Relaxed structures from a DFT study of interstitial H at the coherent twin boundary on (111) in Si (Fd-3m)

They can include metastable forms, forms that only their symmetry keeps from distorting, and reference structures, such as a clean host or a free molecule. Many lattices were held, and may come from another functional. Learned potentials proposed many of the starting structures, and made any amorphous part.

A periodic cell with the fault and a point defect at one site (1 H and 288 Si atoms, charge +1), relaxed in r2SCAN:
289
Lattice="11.54 -6.6626 0 0 13.3252 0 0 0 37.7229" pbc="T T T"
Si 5.782 -3.339 0.002
Si 9.619 -3.333 2.35
Si 0.002 -0.002 2.347
Si 3.848 -0.001 2.347
Si 7.695 -0.001 2.348
Si 1.925 3.329 2.348
Si 5.772 3.33 2.348
Si 9.619 3.33 2.348
Si 0.002 6.661 2.348
Si 3.848 6.661 2.348
Si 7.695 6.66 2.35
Si 1.924 9.992 2.348
Si 5.774 -3.335 2.354
Si 7.697 -4.445 3.134
Si 1.925 -1.112 3.13
Si 5.772 -1.111 3.131
Si 9.618 -1.112 3.131
Si 0.002 2.219 3.131
Si 3.849 2.22 3.131
Si 7.695 2.22 3.131
Si 1.925 5.55 3.131
Si 5.771 5.551 3.131
Si 9.619 5.55 3.131
Si 0.002 8.881 3.131
Si 3.848 8.882 3.131
Si 7.694 -4.443 5.488
Si 1.923 -1.111 5.485
Si 5.77 -1.111 5.486
Si 9.617 -1.111 5.486
Si 0 2.22 5.486
Si 3.847 2.22 5.486
Si 7.694 2.22 5.485
Si 1.923 5.551 5.485
Si 5.77 5.551 5.486
Si 9.617 5.551 5.486
Si 0 8.883 5.486
Si 3.846 8.883 5.486
Si 9.618 -5.553 6.269
Si 3.847 -2.221 6.267
Si 7.693 -2.221 6.268
Si 1.924 1.11 6.268
Si 5.77 1.11 6.268
Si 9.617 1.11 6.268
Si 0 4.441 6.268
Si 3.847 4.441 6.268
Si 7.693 4.441 6.267
Si 1.923 7.772 6.268
Si 5.77 7.772 6.268
Si 0 11.104 6.268
Si 9.615 -5.552 8.621
Si 3.845 -2.221 8.62
Si 7.691 -2.22 8.62
Si 11.538 -2.221 8.62
Si 1.921 1.11 8.62
Si 5.768 1.111 8.62
Si 9.615 1.111 8.62
Si 3.845 4.442 8.62
Si 7.691 4.442 8.62
Si 11.538 4.442 8.62
Si 1.921 7.773 8.62
Si 5.768 7.773 8.62
Si 11.538 -6.662 9.407
Si 5.768 -3.331 9.406
Si 9.615 -3.331 9.406
Si 3.845 0 9.406
Si 7.691 0.001 9.406
Si 11.538 0 9.406
Si 1.921 3.332 9.406
Si 5.768 3.332 9.406
Si 9.615 3.332 9.406
Si 3.845 6.663 9.406
Si 7.691 6.663 9.406
Si 1.921 9.994 9.406
Si 11.536 -6.661 11.78
Si 5.766 -3.329 11.779
Si 9.613 -3.329 11.779
Si 3.843 0.002 11.779
Si 7.689 0.002 11.779
Si 11.536 0.002 11.78
Si 1.919 3.333 11.779
Si 5.766 3.333 11.78
Si 9.613 3.333 11.779
Si 3.843 6.664 11.779
Si 7.689 6.664 11.779
Si 1.919 9.996 11.779
Si 9.612 -5.55 12.566
Si 3.842 -2.219 12.565
Si 7.689 -2.219 12.565
Si 11.536 -2.219 12.565
Si 1.919 1.112 12.565
Si 5.766 1.112 12.565
Si 9.612 1.112 12.565
Si 3.842 4.443 12.565
Si 7.689 4.444 12.565
Si 11.536 4.444 12.565
Si 1.919 7.775 12.565
Si 5.765 7.775 12.565
Si 9.61 -5.549 14.918
Si 3.841 -2.218 14.918
Si 7.687 -2.217 14.918
Si 11.534 -2.218 14.918
Si 1.917 1.113 14.917
Si 5.764 1.114 14.918
Si 9.611 1.114 14.917
Si 3.84 4.445 14.918
Si 7.687 4.445 14.918
Si 11.534 4.446 14.917
Si 1.918 7.776 14.918
Si 5.764 7.776 14.918
Si 7.686 -4.438 15.7
Si 11.534 -4.439 15.7
Si 1.917 -1.107 15.7
Si 5.764 -1.107 15.7
Si 9.61 -1.107 15.699
Si 3.84 2.224 15.699
Si 7.687 2.224 15.7
Si 11.534 2.225 15.699
Si 1.917 5.555 15.7
Si 5.763 5.555 15.699
Si 9.61 5.556 15.7
Si 3.84 8.887 15.7
Si 7.684 -4.436 18.055
Si 11.532 -4.437 18.054
Si 1.916 -1.106 18.054
Si 5.762 -1.106 18.055
Si 9.609 -1.105 18.054
Si 3.838 2.224 18.053
Si 7.686 2.226 18.055
Si 11.533 2.227 18.053
Si 1.916 5.556 18.055
Si 5.762 5.556 18.054
Si 9.609 5.557 18.054
Si 3.839 8.888 18.055
Si 11.532 -6.658 18.837
Si 5.76 -3.326 18.84
Si 9.608 -3.326 18.835
Si 3.838 0.004 18.838
Si 7.685 0.005 18.838
Si 11.532 0.006 18.835
Si 1.915 3.335 18.837
Si 5.76 3.335 18.835
Si 9.609 3.336 18.837
Si 3.838 6.667 18.838
Si 7.684 6.667 18.835
Si 1.916 9.999 18.838
Si 11.531 -6.657 21.193
Si 5.758 -3.324 21.196
Si 9.606 -3.324 21.189
Si 3.837 0.005 21.193
Si 7.684 0.006 21.193
Si 11.531 0.009 21.188
Si 1.913 3.336 21.192
Si 5.758 3.335 21.188
Si 9.608 3.338 21.192
Si 3.837 6.667 21.193
Si 7.682 6.668 21.189
Si 1.914 10 21.193
Si 9.605 -5.546 21.97
Si 3.833 -2.213 21.982
Si 7.683 -2.215 21.975
Si 11.529 -2.211 21.967
Si 1.914 1.114 21.977
Si 5.76 1.115 21.975
Si 9.608 1.117 21.975
Si 3.836 4.446 21.975
Si 7.68 4.446 21.967
Si 11.532 4.448 21.977
Si 1.914 7.779 21.975
Si 5.759 7.779 21.975
Si 9.603 -5.544 24.323
Si 3.832 -2.212 24.34
Si 7.683 -2.214 24.329
Si 11.528 -2.204 24.319
Si 1.913 1.118 24.333
Si 5.76 1.116 24.33
Si 9.606 1.119 24.33
Si 3.834 4.446 24.33
Si 7.673 4.444 24.319
Si 11.529 4.447 24.333
Si 1.914 7.779 24.33
Si 5.759 7.779 24.329
Si 7.681 -4.435 25.111
Si 11.526 -4.424 25.091
Si 1.905 -1.1 25.13
Si 5.76 -1.105 25.114
Si 9.605 -1.101 25.111
Si 3.838 2.225 25.115
Si 7.682 2.227 25.112
Si 11.532 2.226 25.115
Si 1.912 5.558 25.112
Si 5.756 5.558 25.111
Si 9.595 5.555 25.091
Si 3.836 8.889 25.114
Si 11.523 -4.402 27.439
Si 9.574 5.548 27.438
Si 7.683 -4.435 27.464
Si 1.908 -1.101 27.495
Si 5.764 -1.109 27.467
Si 9.604 -1.096 27.463
Si 3.841 2.227 27.47
Si 7.682 2.228 27.465
Si 11.532 2.223 27.469
Si 1.912 5.559 27.465
Si 5.752 5.557 27.464
Si 3.843 8.888 27.467
Si 11.486 -6.632 28.176
Si 9.608 3.335 28.25
Si 5.763 -3.327 28.258
Si 9.6 -3.314 28.252
Si 3.843 0.004 28.257
Si 7.683 0.01 28.258
Si 11.53 0.003 28.26
Si 1.916 3.336 28.25
Si 5.762 3.338 28.26
Si 3.833 6.667 28.258
Si 7.67 6.669 28.252
Si 1.918 9.995 28.256
Si 11.214 -6.474 30.508
Si 5.774 -3.335 30.632
Si 9.586 -3.296 30.627
Si 3.937 0.02 30.628
Si 7.715 0.013 30.631
Si 1.927 3.333 30.622
Si 5.77 3.327 30.633
Si 9.616 3.325 30.622
Si 3.847 6.639 30.631
Si 0.005 6.663 30.633
Si 7.652 6.669 30.627
Si 1.946 9.908 30.626
H 1.007 -0.54 30.944
Si 7.69 -4.441 31.433
Si 11.517 -4.361 31.448
Si 5.825 -1.121 31.442
Si 9.623 -1.09 31.436
Si 3.846 2.229 31.442
Si 7.694 2.224 31.433
Si 11.531 2.216 31.442
Si 1.922 5.549 31.433
Si 5.756 5.538 31.436
Si 9.54 5.528 31.449
Si 3.88 8.845 31.441
Si 2.258 -1.303 31.562
Si 7.692 -4.441 33.787
Si 11.534 -4.445 33.799
Si 5.786 -1.111 33.795
Si 9.622 -1.113 33.789
Si 3.858 2.223 33.792
Si 7.7 2.219 33.786
Si 1.928 5.546 33.786
Si 5.774 5.548 33.789
Si 9.616 5.557 33.801
Si 0.003 8.871 33.792
Si 3.853 8.87 33.794
Si 1.944 -1.123 33.865
Si 9.611 -5.549 34.58
Si 3.882 -2.242 34.6
Si 7.704 -2.224 34.58
Si 1.932 1.123 34.575
Si 5.778 1.11 34.576
Si 9.618 1.106 34.578
Si 0.005 4.442 34.578
Si 3.851 4.442 34.578
Si 7.695 4.436 34.578
Si 11.534 4.427 34.575
Si 1.927 7.765 34.576
Si 5.777 7.766 34.579
Si 9.618 -5.554 36.935
Si 7.699 -2.224 36.934
Si 1.925 1.109 36.932
Si 5.775 1.109 36.931
Si 9.62 1.107 36.932
Si 0.004 4.439 36.933
Si 3.85 4.44 36.932
Si 7.697 4.439 36.933
Si 1.926 7.768 36.931
Si 5.775 7.768 36.934
Si 0.002 11.102 36.933
Si 3.859 -2.229 36.952
Si 9.622 -3.333 37.718
Si 0.002 -0.002 37.714
Si 3.852 -0.001 37.715
Si 7.697 -0.002 37.716
Si 1.927 3.33 37.716
Si 5.773 3.329 37.716
Si 9.619 3.328 37.716
Si 0.003 6.66 37.716
Si 3.85 6.66 37.716
Si 7.697 6.659 37.718
Si 1.926 9.989 37.715

A periodic cell with the fault and a point defect at one site (1 H and 288 Si atoms, charge +1, net moment 0.3 μB), relaxed in r2SCAN:
289
Lattice="11.54 -6.6626 0 0 13.3252 0 0 0 37.7229" pbc="T T T"
Si 11.538 -6.646 2.34
Si 5.767 -3.315 2.34
Si 9.614 -3.314 2.34
Si 3.844 0.017 2.34
Si 7.691 0.016 2.341
Si 11.537 0.017 2.342
Si 1.921 3.348 2.34
Si 5.768 3.348 2.341
Si 9.614 3.348 2.34
Si 3.844 6.68 2.342
Si 7.691 6.679 2.341
Si 1.921 10.013 2.343
Si 7.69 -4.426 3.125
Si 11.537 -4.426 3.125
Si 1.92 -1.093 3.127
Si 5.767 -1.095 3.125
Si 9.613 -1.095 3.126
Si 3.844 2.236 3.125
Si 7.69 2.236 3.125
Si 11.536 2.237 3.126
Si 1.92 5.567 3.125
Si 5.767 5.568 3.126
Si 9.614 5.568 3.125
Si 3.843 8.9 3.126
Si 7.693 -4.431 5.479
Si 1.923 -1.099 5.481
Si 5.77 -1.1 5.479
Si 9.616 -1.1 5.48
Si 0 2.232 5.479
Si 3.847 2.232 5.479
Si 7.693 2.232 5.479
Si 1.923 5.563 5.479
Si 5.77 5.563 5.48
Si 9.616 5.563 5.48
Si 0 8.895 5.48
Si 3.846 8.895 5.48
Si 9.615 -5.543 6.264
Si 3.845 -2.211 6.265
Si 7.692 -2.212 6.264
Si 11.538 -2.212 6.264
Si 1.922 1.12 6.264
Si 5.769 1.12 6.264
Si 9.615 1.12 6.264
Si 3.845 4.451 6.264
Si 7.692 4.451 6.265
Si 11.538 4.451 6.265
Si 1.922 7.782 6.264
Si 5.768 7.782 6.265
Si 9.619 -5.549 8.616
Si 3.85 -2.217 8.616
Si 7.696 -2.218 8.616
Si 1.926 1.114 8.616
Si 5.773 1.114 8.616
Si 9.62 1.114 8.616
Si 0.003 4.445 8.616
Si 3.85 4.445 8.616
Si 7.696 4.445 8.616
Si 1.926 7.777 8.616
Si 5.773 7.777 8.616
Si 0.003 11.108 8.616
Si 5.771 -3.33 9.406
Si 9.618 -3.33 9.406
Si 0.001 0.002 9.406
Si 3.848 0.002 9.406
Si 7.695 0.001 9.406
Si 1.924 3.333 9.406
Si 5.771 3.333 9.406
Si 9.618 3.333 9.406
Si 0.001 6.664 9.406
Si 3.847 6.664 9.406
Si 7.694 6.664 9.406
Si 1.924 9.996 9.406
Si 9.619 -3.338 11.778
Si 3.849 -0.006 11.778
Si 7.696 -0.007 11.778
Si 1.926 3.325 11.778
Si 5.772 3.324 11.778
Si 9.619 3.325 11.778
Si 0.003 6.656 11.778
Si 3.849 6.656 11.778
Si 7.695 6.656 11.778
Si 1.926 9.988 11.778
Si 5.772 9.987 11.778
Si 0.002 13.319 11.778
Si 7.698 -2.227 12.568
Si 1.928 1.104 12.569
Si 5.775 1.104 12.568
Si 9.622 1.104 12.568
Si 0.004 4.435 12.568
Si 3.851 4.435 12.567
Si 7.698 4.435 12.568
Si 1.928 7.768 12.568
Si 5.774 7.767 12.568
Si 9.621 7.767 12.568
Si 0.004 11.099 12.568
Si 3.851 11.099 12.568
Si 7.696 -2.234 14.92
Si 1.925 1.096 14.921
Si 5.773 1.097 14.92
Si 9.62 1.097 14.92
Si 0.003 4.428 14.919
Si 3.849 4.428 14.919
Si 7.696 4.428 14.92
Si 1.926 7.76 14.92
Si 5.772 7.759 14.92
Si 9.619 7.759 14.92
Si 0.002 11.091 14.92
Si 3.849 11.091 14.92
Si 5.774 -1.123 15.705
Si 9.621 -1.124 15.704
Si 0.004 2.207 15.705
Si 3.85 2.207 15.705
Si 7.698 2.208 15.705
Si 1.927 5.539 15.704
Si 5.773 5.539 15.704
Si 9.62 5.539 15.705
Si 0.004 8.871 15.705
Si 3.85 8.871 15.705
Si 7.697 8.87 15.705
Si 1.927 12.201 15.707
Si 5.773 -1.128 18.059
Si 9.62 -1.129 18.057
Si 0.002 2.202 18.059
Si 3.849 2.203 18.059
Si 7.696 2.204 18.059
Si 1.926 5.534 18.058
Si 5.771 5.534 18.058
Si 9.618 5.535 18.059
Si 0.003 8.867 18.059
Si 3.849 8.867 18.059
Si 7.695 8.866 18.059
Si 1.926 12.195 18.062
Si 9.62 -3.349 18.843
Si 3.85 -0.018 18.845
Si 7.699 -0.018 18.841
Si 1.926 3.314 18.843
Si 5.773 3.313 18.843
Si 9.62 3.314 18.844
Si 0.004 6.646 18.842
Si 3.849 6.647 18.843
Si 7.694 6.645 18.841
Si 1.927 9.974 18.849
Si 5.773 9.977 18.844
Si 0.003 13.307 18.845
Si 9.618 -3.352 21.197
Si 3.847 -0.02 21.199
Si 7.698 -0.019 21.194
Si 1.924 3.313 21.198
Si 5.77 3.312 21.198
Si 9.617 3.314 21.199
Si 0.001 6.645 21.196
Si 3.848 6.646 21.197
Si 7.69 6.643 21.195
Si 1.924 9.971 21.206
Si 5.772 9.977 21.199
Si 0.001 13.305 21.199
Si 7.697 -2.239 21.982
Si 1.925 1.093 21.984
Si 5.775 1.089 21.978
Si 9.619 1.094 21.983
Si 0.001 4.426 21.979
Si 3.848 4.427 21.98
Si 7.693 4.423 21.982
Si 1.925 7.747 21.994
Si 5.771 7.757 21.984
Si 9.614 7.751 21.978
Si 0.002 11.085 21.986
Si 3.848 11.084 21.986
Si 7.694 -2.238 24.336
Si 11.535 -2.234 24.331
Si 1.922 1.095 24.338
Si 5.776 1.087 24.33
Si 9.616 1.095 24.338
Si 3.849 4.428 24.333
Si 7.69 4.425 24.336
Si 9.607 7.75 24.33
Si 5.768 7.758 24.338
Si 0 11.087 24.34
Si 3.845 11.086 24.341
Si 1.922 7.745 24.354
Si 11.528 -4.455 25.099
Si 5.772 -1.131 25.124
Si 9.616 -1.123 25.125
Si 3.858 2.208 25.101
Si 7.694 2.206 25.123
Si 1.922 5.512 25.145
Si 5.77 5.539 25.125
Si 9.613 5.531 25.123
Si 0.001 8.864 25.128
Si 3.845 8.863 25.129
Si 7.693 8.869 25.122
Si 1.923 12.199 25.124
Si 11.474 -4.464 27.44
Si 3.906 2.201 27.442
Si 1.919 -1.103 27.475
Si 5.769 -1.144 27.476
Si 9.608 -1.11 27.478
Si 7.695 2.205 27.475
Si 1.916 5.503 27.505
Si 9.606 5.52 27.474
Si 5.769 5.552 27.479
Si 0.009 8.866 27.479
Si 3.83 8.861 27.48
Si 7.686 8.868 27.475
Si 11.515 6.653 28.249
Si 9.595 -3.325 28.268
Si 3.864 -0.007 28.252
Si 7.683 -0.011 28.268
Si 5.79 3.337 28.268
Si 9.62 3.305 28.269
Si 0.004 6.639 28.278
Si 3.835 6.634 28.281
Si 7.696 6.652 28.268
Si 1.923 9.997 28.269
Si 5.764 9.966 28.27
Si 1.923 3.105 28.35
H 1.906 1.689 29.127
Si 5.766 -3.305 30.642
Si 9.608 -3.314 30.64
Si 0.007 0.034 30.623
Si 3.837 0.032 30.626
Si 7.691 0.02 30.641
Si 11.53 0.026 30.65
Si 5.769 3.349 30.64
Si 9.613 3.357 30.641
Si 7.691 6.682 30.64
Si 1.919 10.012 30.641
Si 1.92 3.396 30.712
Si 3.852 6.69 30.652
Si 7.683 -4.422 31.431
Si 11.531 -4.412 31.437
Si 1.919 -1.089 31.42
Si 5.76 -1.081 31.426
Si 9.608 -1.094 31.433
Si 3.842 2.248 31.439
Si 7.691 2.242 31.431
Si 11.53 2.246 31.431
Si 5.768 5.568 31.434
Si 9.618 5.582 31.425
Si 3.844 8.911 31.433
Si 1.919 5.615 31.461
Si 7.69 -4.421 33.784
Si 11.533 -4.419 33.788
Si 1.92 -1.087 33.776
Si 5.765 -1.087 33.78
Si 9.611 -1.089 33.785
Si 3.848 2.244 33.79
Si 7.691 2.242 33.784
Si 11.536 2.244 33.785
Si 1.92 5.585 33.809
Si 5.769 5.574 33.786
Si 9.616 5.575 33.779
Si 3.844 8.907 33.786
Si 9.61 -5.532 34.571
Si 3.841 -2.197 34.567
Si 7.686 -2.2 34.568
Si 11.533 -2.199 34.572
Si 1.919 1.132 34.566
Si 5.768 1.13 34.572
Si 9.612 1.132 34.569
Si 3.844 4.464 34.574
Si 7.691 4.463 34.568
Si 11.537 4.465 34.567
Si 1.919 7.804 34.581
Si 5.765 7.795 34.57
Si 9.613 -5.532 36.925
Si 3.843 -2.199 36.922
Si 7.688 -2.2 36.923
Si 11.536 -2.199 36.926
Si 1.92 1.131 36.922
Si 5.767 1.131 36.926
Si 9.613 1.132 36.924
Si 3.844 4.464 36.928
Si 7.691 4.463 36.923
Si 11.537 4.464 36.922
Si 1.919 7.799 36.933
Si 5.766 7.794 36.925
Si 11.536 -6.643 37.708
Si 5.765 -3.311 37.708
Si 9.611 -3.311 37.709
Si 3.842 0.02 37.708
Si 7.689 0.02 37.71
Si 11.535 0.021 37.71
Si 1.919 3.351 37.708
Si 5.767 3.352 37.709
Si 9.613 3.352 37.708
Si 3.842 6.684 37.711
Si 7.689 6.683 37.71
Si 1.919 10.019 37.712

A periodic cell with the fault and a point defect at one site (1 H and 288 Si atoms, charge +1), relaxed in r2SCAN:
289
Lattice="11.54 -6.6626 0 0 13.3252 0 0 0 37.7229" pbc="T T T"
Si 9.6 -3.282 -0.004
Si 3.852 -0.001 -0.002
Si 9.557 3.276 0.001
Si 1.939 3.382 -0.004
Si 7.686 6.662 -0.002
Si 1.982 9.936 0.001
Si 0 0.382 0.121
Si 5.768 -3.321 2.345
Si 3.854 0.012 2.349
Si 7.692 0.009 2.346
Si 5.771 3.341 2.344
Si -0.001 6.664 2.346
Si 3.847 6.672 2.346
Si 7.685 6.675 2.35
Si 9.608 -3.316 2.352
Si 0 0.03 2.427
Si 1.931 3.347 2.352
Si 9.622 3.333 2.355
Si 1.917 9.995 2.355
Si 7.689 -4.431 3.135
Si 1.938 -1.104 3.133
Si 5.773 -1.103 3.136
Si 9.614 -1.097 3.138
Si 3.85 2.232 3.135
Si 7.69 2.229 3.135
Si 1.926 5.566 3.138
Si 5.767 5.559 3.136
Si 9.601 5.558 3.133
Si 0 8.881 3.138
Si 3.849 8.892 3.135
Si 0 2.267 3.162
Si 7.691 -4.433 5.49
Si 1.923 -1.105 5.491
Si 5.77 -1.103 5.49
Si 9.615 -1.101 5.492
Si -0.001 2.24 5.512
Si 3.848 2.229 5.49
Si 7.693 2.229 5.49
Si 1.924 5.562 5.493
Si 5.769 5.56 5.49
Si 9.616 5.558 5.491
Si -0.001 8.889 5.492
Si 3.846 8.892 5.49
Si 9.614 -5.544 6.273
Si 3.848 -2.213 6.273
Si 7.693 -2.213 6.274
Si 1.925 1.118 6.273
Si 5.77 1.118 6.273
Si 9.615 1.119 6.275
Si 3.847 4.45 6.274
Si 7.691 4.449 6.274
Si 0 4.46 6.283
Si 1.924 7.782 6.275
Si 5.769 7.78 6.273
Si 0 11.11 6.272
Si 9.615 -5.547 8.626
Si 3.846 -2.214 8.626
Si 7.692 -2.215 8.626
Si 1.923 1.116 8.626
Si 5.77 1.117 8.626
Si 9.616 1.117 8.627
Si 3.846 4.448 8.626
Si 7.693 4.448 8.626
Si -0.001 4.452 8.633
Si 1.923 7.78 8.628
Si 5.769 7.78 8.626
Si -0.001 11.111 8.625
Si 5.769 -3.325 9.412
Si 9.615 -3.325 9.412
Si -0.001 0.006 9.411
Si 3.847 0.006 9.412
Si 7.693 0.006 9.413
Si 1.923 3.337 9.412
Si 5.77 3.337 9.412
Si 9.616 3.338 9.412
Si -0.001 6.672 9.416
Si 3.846 6.669 9.413
Si 7.692 6.669 9.412
Si 1.923 10.001 9.412
Si 5.769 -3.327 11.786
Si 9.616 -3.328 11.786
Si -0.001 0.004 11.785
Si 3.846 0.004 11.786
Si 7.693 0.004 11.786
Si 1.923 3.335 11.786
Si 5.77 3.335 11.786
Si 9.616 3.336 11.786
Si -0.001 6.668 11.789
Si 3.846 6.666 11.786
Si 7.692 6.667 11.786
Si 1.923 9.998 11.786
Si 9.616 -5.549 12.571
Si 3.846 -2.217 12.572
Si 7.692 -2.217 12.572
Si 1.922 1.114 12.571
Si 5.769 1.114 12.572
Si 9.615 1.115 12.572
Si -0.001 4.445 12.572
Si 3.846 4.445 12.572
Si 7.692 4.445 12.572
Si 1.923 7.777 12.572
Si 5.769 7.777 12.572
Si -0.001 11.108 12.572
Si 9.616 -5.55 14.924
Si 3.846 -2.219 14.925
Si 7.692 -2.219 14.924
Si 1.923 1.112 14.924
Si 5.769 1.113 14.925
Si 9.616 1.113 14.925
Si -0.001 4.444 14.924
Si 3.846 4.444 14.924
Si 7.693 4.444 14.924
Si 1.923 7.775 14.925
Si 5.769 7.775 14.925
Si -0.001 11.107 14.925
Si 7.692 -4.44 15.706
Si 1.922 -1.109 15.707
Si 5.769 -1.109 15.706
Si 9.616 -1.109 15.706
Si -0.001 2.222 15.706
Si 3.846 2.223 15.706
Si 7.692 2.223 15.707
Si 1.922 5.554 15.706
Si 5.769 5.554 15.706
Si 9.616 5.554 15.706
Si -0.001 8.885 15.707
Si 3.846 8.885 15.707
Si 7.692 -4.441 18.061
Si 1.922 -1.11 18.061
Si 5.769 -1.11 18.061
Si 9.616 -1.11 18.061
Si -0.001 2.221 18.061
Si 3.846 2.221 18.061
Si 7.692 2.221 18.061
Si 1.922 5.553 18.061
Si 5.769 5.553 18.061
Si 9.616 5.553 18.061
Si -0.001 8.884 18.061
Si 3.846 8.884 18.061
Si 5.769 -3.331 18.844
Si 9.616 -3.331 18.843
Si -0.001 0 18.844
Si 3.846 0 18.844
Si 7.692 0 18.844
Si 1.922 3.331 18.843
Si 5.769 3.331 18.844
Si 9.616 3.332 18.844
Si -0.001 6.663 18.844
Si 3.846 6.663 18.844
Si 7.692 6.663 18.844
Si 1.922 9.994 18.844
Si 9.616 -3.333 21.198
Si 3.846 -0.001 21.198
Si 7.692 -0.001 21.198
Si 1.923 3.33 21.198
Si 5.769 3.33 21.198
Si 9.616 3.33 21.198
Si -0.001 6.661 21.199
Si 3.846 6.661 21.198
Si 7.692 6.661 21.198
Si 1.922 9.993 21.199
Si 5.769 9.993 21.198
Si -0.001 13.324 21.198
Si 7.692 -2.223 21.98
Si 1.922 1.109 21.981
Si 5.769 1.109 21.981
Si 9.616 1.109 21.981
Si -0.001 4.44 21.981
Si 3.846 4.44 21.98
Si 7.692 4.44 21.981
Si 1.922 7.772 21.981
Si 5.769 7.771 21.981
Si 9.615 7.771 21.981
Si -0.001 11.103 21.981
Si 3.845 11.103 21.981
Si 7.691 -2.225 24.335
Si 1.922 1.107 24.336
Si 5.769 1.107 24.336
Si 9.616 1.108 24.336
Si -0.001 4.438 24.335
Si 3.846 4.438 24.335
Si 7.692 4.439 24.336
Si 1.922 7.77 24.336
Si 5.769 7.77 24.336
Si 9.615 7.77 24.335
Si -0.001 11.101 24.336
Si 3.845 11.101 24.336
Si 11.539 -4.445 25.118
Si 5.769 -1.114 25.118
Si 9.614 -1.114 25.115
Si 3.846 2.217 25.118
Si 7.692 2.218 25.118
Si 11.539 2.218 25.118
Si 1.923 5.548 25.115
Si 5.769 5.549 25.118
Si 9.616 5.549 25.118
Si 3.845 8.88 25.118
Si 7.692 8.88 25.117
Si 1.922 12.212 25.118
Si 5.769 -1.115 27.471
Si 9.614 -1.116 27.467
Si -0.001 2.216 27.471
Si 3.846 2.216 27.47
Si 7.692 2.217 27.471
Si 1.924 5.546 27.467
Si 5.769 5.547 27.471
Si 9.616 5.548 27.471
Si -0.001 8.879 27.471
Si 3.846 8.879 27.471
Si 7.692 8.878 27.47
Si 1.922 12.211 27.471
Si -0.001 6.654 28.248
Si 9.615 -3.337 28.256
Si 3.845 -0.005 28.257
Si 7.692 -0.004 28.256
Si 1.923 3.326 28.256
Si 5.768 3.326 28.258
Si 9.615 3.327 28.256
Si 3.846 6.658 28.256
Si 7.692 6.658 28.257
Si 11.539 6.658 28.258
Si 1.923 9.99 28.256
Si 5.77 9.989 28.257
Si 9.614 -3.338 30.629
Si 3.847 -0.006 30.631
Si 7.692 -0.006 30.63
Si 1.924 3.325 30.629
Si 5.768 3.325 30.631
Si 9.613 3.325 30.631
Si -0.001 6.644 30.618
Si 3.846 6.657 30.63
Si 7.691 6.657 30.631
Si 11.539 6.658 30.633
Si 1.924 9.988 30.631
Si 5.77 9.988 30.631
Si 5.77 -1.116 31.418
Si 9.614 -1.118 31.415
Si -0.001 2.217 31.415
Si 3.845 2.214 31.418
Si 7.691 2.214 31.418
Si 1.924 5.544 31.415
Si 5.769 5.546 31.418
Si 9.616 5.548 31.418
Si -0.001 8.864 31.392
Si 3.847 8.877 31.418
Si 7.693 8.877 31.418
Si 1.922 12.211 31.418
Si -0.001 8.833 33.738
Si 1.935 -1.116 33.774
Si 5.772 -1.116 33.77
Si 9.612 -1.122 33.768
Si -0.001 2.226 33.768
Si 3.848 2.213 33.771
Si 7.688 2.212 33.77
Si 1.926 5.541 33.768
Si 5.766 5.547 33.77
Si 9.602 5.546 33.774
Si 3.849 8.875 33.77
Si 7.69 8.876 33.771
Si -0.001 11.066 34.474
Si 9.623 -5.553 34.551
Si 7.691 -2.229 34.558
Si 1.915 1.11 34.552
Si 5.768 1.103 34.561
Si 9.608 1.096 34.553
Si -0.001 4.443 34.559
Si 3.847 4.434 34.558
Si 7.685 4.432 34.555
Si 1.931 7.759 34.553
Si 5.771 7.765 34.56
Si 3.853 11.095 34.555
Si -0.001 10.726 36.783
Si 9.557 -5.488 36.905
Si 3.852 -2.215 36.907
Si 7.673 -2.209 36.913
Si 5.767 1.115 36.915
Si 9.601 1.07 36.909
Si 1.982 1.177 36.906
Si -0.001 4.449 36.914
Si 7.685 4.448 36.907
Si 3.866 4.454 36.913
Si 1.937 7.73 36.909
Si 5.771 7.778 36.915
H 0.013 12.236 37.256
Si 5.768 -3.33 37.713
Si 7.674 -0.005 37.715
Si 5.772 3.332 37.713
Si -0.001 6.661 37.714
Si 3.866 6.657 37.715
